Relaxed surfaces of Sb2S2O9 (C2)

Miller indices refer to the conventional cell with roughly a = 13.3 Å, b = 6.8 Å, c = 9.6 Å, beta = 126.8°. A slab's termination, or an adsorbate's site, needn't be the most stable one. Unless it was free, the lattice is the bulk crystal's, which may come from another functional.

A (001) slab (36 O, 8 S and 8 Sb atoms), relaxed in PBEsol:
52
Lattice="6.8824 0 0 -3.4412 6.8294 0 0 0 28.6467" pbc="T T F"
O 4.673 4.249 7.118
O 2.375 3.61 7.474
O 2.954 5.971 7.529
Sb 0.282 3.933 7.66
O 0.07 2.032 7.796
S 3.478 4.579 7.89
O 4.578 1.156 8.838
O -0.888 6.636 9.014
Sb -0.265 0.636 9.139
O 3.693 4.534 9.339
O 0.612 4.25 9.689
S 3.444 0.681 9.765
O 2.649 1.891 10.2
O -0.393 2.335 10.843
O 4.105 0.101 10.95
S 0.138 3.695 11.027
Sb 3.455 3.408 11.664
O -0.847 4.559 11.653
O 3.344 6.052 11.722
O 1.375 3.698 11.904
O 3.387 1.999 13.247
S 3.384 6.091 13.189
Sb -0.032 6.74 13.388
O 3.428 4.615 13.609
O -2.321 6.795 13.734
O 2.185 6.722 13.806
O -1.257 2.717 14.841
O 1.12 2.644 14.913
O -0.013 4.824 15.038
Sb 3.409 2.699 15.258
O 3.387 0.611 15.4
S -0.058 3.348 15.458
O -2.066 5.741 16.743
O -0.097 3.388 16.925
O 2.594 4.881 16.994
Sb 0.014 6.031 16.983
S 3.579 5.744 17.62
O 4.105 2.509 17.696
O 6.489 0.275 17.804
O 2.649 0.719 18.447
S 3.444 1.929 18.882
O 4.053 5.189 18.958
O 0.252 4.905 19.307
Sb -0.265 1.973 19.508
O 2.554 2.803 19.633
O 4.578 1.454 19.809
S 0.037 4.86 20.757
O 0.07 0.578 20.851
Sb 3.723 5.506 20.986
O -0.487 3.468 21.118
O -1.066 5.829 21.172
O 1.232 5.191 21.529

A (201) slab (54 O, 12 S and 12 Sb atoms), relaxed in PBEsol with the first 26 atoms held:
78
Lattice="6.8824 0 0 3.4412 14.5324 0 0 0 24.8785" pbc="T T F"
O 4.021 4.206 10.813
O 3.453 10.121 11.144
O 6.712 6.913 11.249
O 6.896 13.496 11.266
O 1.328 0.905 11.854
Sb 3.408 1.046 12.131
O 6.345 2.505 12.135
S 3.54 4.486 12.18
O 5.641 11.631 12.241
O 2.593 5.592 12.296
S 6.824 7.775 12.435
Sb 3.45 8.45 12.381
O 8.006 8.651 12.418
S 6.824 12.515 12.444
O 8.006 11.639 12.46
Sb 3.45 11.841 12.498
O 6.034 0.166 12.582
O 5.641 8.66 12.638
S 6.981 1.272 12.699
O 2.904 3.252 12.744
Sb 6.849 4.711 12.748
O 4.769 4.853 13.024
O 6.896 6.795 13.612
O 6.712 13.378 13.629
O 3.453 10.17 13.735
O 0.58 1.552 14.066
O 7.39 9.357 7.42
O 7.122 4.668 7.55
O 3.512 1.421 7.562
O 9.878 12.823 7.649
O 4.904 6.557 8.362
O 3.174 8.308 8.462
O 5.915 11.024 8.537
O 5.764 2.938 8.681
Sb 3.503 3.047 8.719
S 6.944 3.831 8.749
S 6.944 9.987 8.651
Sb 6.958 14.375 8.687
S 3.333 13.604 8.839
O 4.571 14.388 8.754
Sb 6.913 6.806 8.919
O 2.618 6.017 8.971
O 1.224 2.978 9.083
S 3.642 7.052 9.094
Sb 3.325 10.564 9.093
O 5.67 0.002 9.242
O 8.135 10.655 9.387
O 6.427 8.908 9.598
O 6.745 4.85 9.889
O 3.482 12.559 9.981
O 3.453 1.407 10.099
O 4.064 7.307 10.489
O 4.064 12.984 14.389
O 6.894 4.351 14.78
O 3.482 7.731 14.898
O 3.304 0.908 14.989
O 6.427 11.382 15.281
O 8.135 9.635 15.491
O 2.229 5.756 15.637
O 4.665 2.78 15.795
Sb 3.325 9.726 15.786
S 3.642 13.238 15.784
O 9.5 14.273 15.907
S 3.333 6.686 16.039
Sb 6.913 13.484 15.959
S 3.503 1.927 16.129
O 4.571 5.902 16.124
Sb 6.944 2.711 16.16
O 2.323 2.82 16.198
Sb 6.958 5.916 16.192
S 6.944 10.303 16.228
O 5.915 9.266 16.342
O 3.174 11.982 16.417
O 4.904 13.733 16.517
O 2.996 7.467 17.23
O 3.68 1.09 17.329
O 6.953 4.337 17.317
O 7.39 10.933 17.458

A (100) slab (36 O, 8 S and 8 Sb atoms), relaxed in PBEsol with the first 18 atoms held:
52
Lattice="6.8824 0 0 0 9.5121 0 0 0 25.2016" pbc="T T F"
S 0.099 0.565 10.655
O 6.034 9.012 10.975
O 0.012 4.233 11.415
S 3.383 6.944 11.69
O 0.58 1.351 11.808
O 2.2 6.05 11.844
O 4.564 6.143 12.043
Sb 0.009 6.343 12
O 3.271 8.197 12.451
O 3.271 1.315 12.751
Sb 0.009 3.169 13.201
O 4.564 3.369 13.158
O 2.2 3.462 13.357
O 0.58 8.161 13.393
S 3.383 2.568 13.512
O 0.012 5.279 13.786
O 6.034 0.5 14.227
S 0.099 8.947 14.546
O 6.482 5.468 7.211
O 4.389 2.993 7.509
O 1.175 7.301 7.789
S 6.815 6.572 8.099
Sb 3.532 7.266 8.059
O 5.709 7.591 8.193
O 3.443 9.186 8.256
O 2.779 4.626 8.492
S 3.695 3.497 8.663
O 2.861 2.407 9.361
Sb 6.771 3.748 9.409
O 0.07 5.957 9.508
O 6.286 1.517 9.705
O 4.75 3.954 9.726
O 1.323 9.488 9.964
Sb 3.39 0.45 10.068
O 3.458 7.376 10.199
O 3.458 2.136 15.003
Sb 3.39 9.062 15.134
O 1.323 0.024 15.238
O 4.75 5.558 15.476
O 6.286 7.995 15.497
O 0.07 3.555 15.694
Sb 6.771 5.764 15.792
O 2.861 7.105 15.84
S 3.695 6.015 16.538
O 2.779 4.886 16.709
O 3.443 0.326 16.945
O 5.709 1.921 17.009
Sb 3.532 2.246 17.143
S 6.815 2.94 17.103
O 1.175 2.211 17.412
O 4.389 6.519 17.693
O 6.482 4.044 17.991
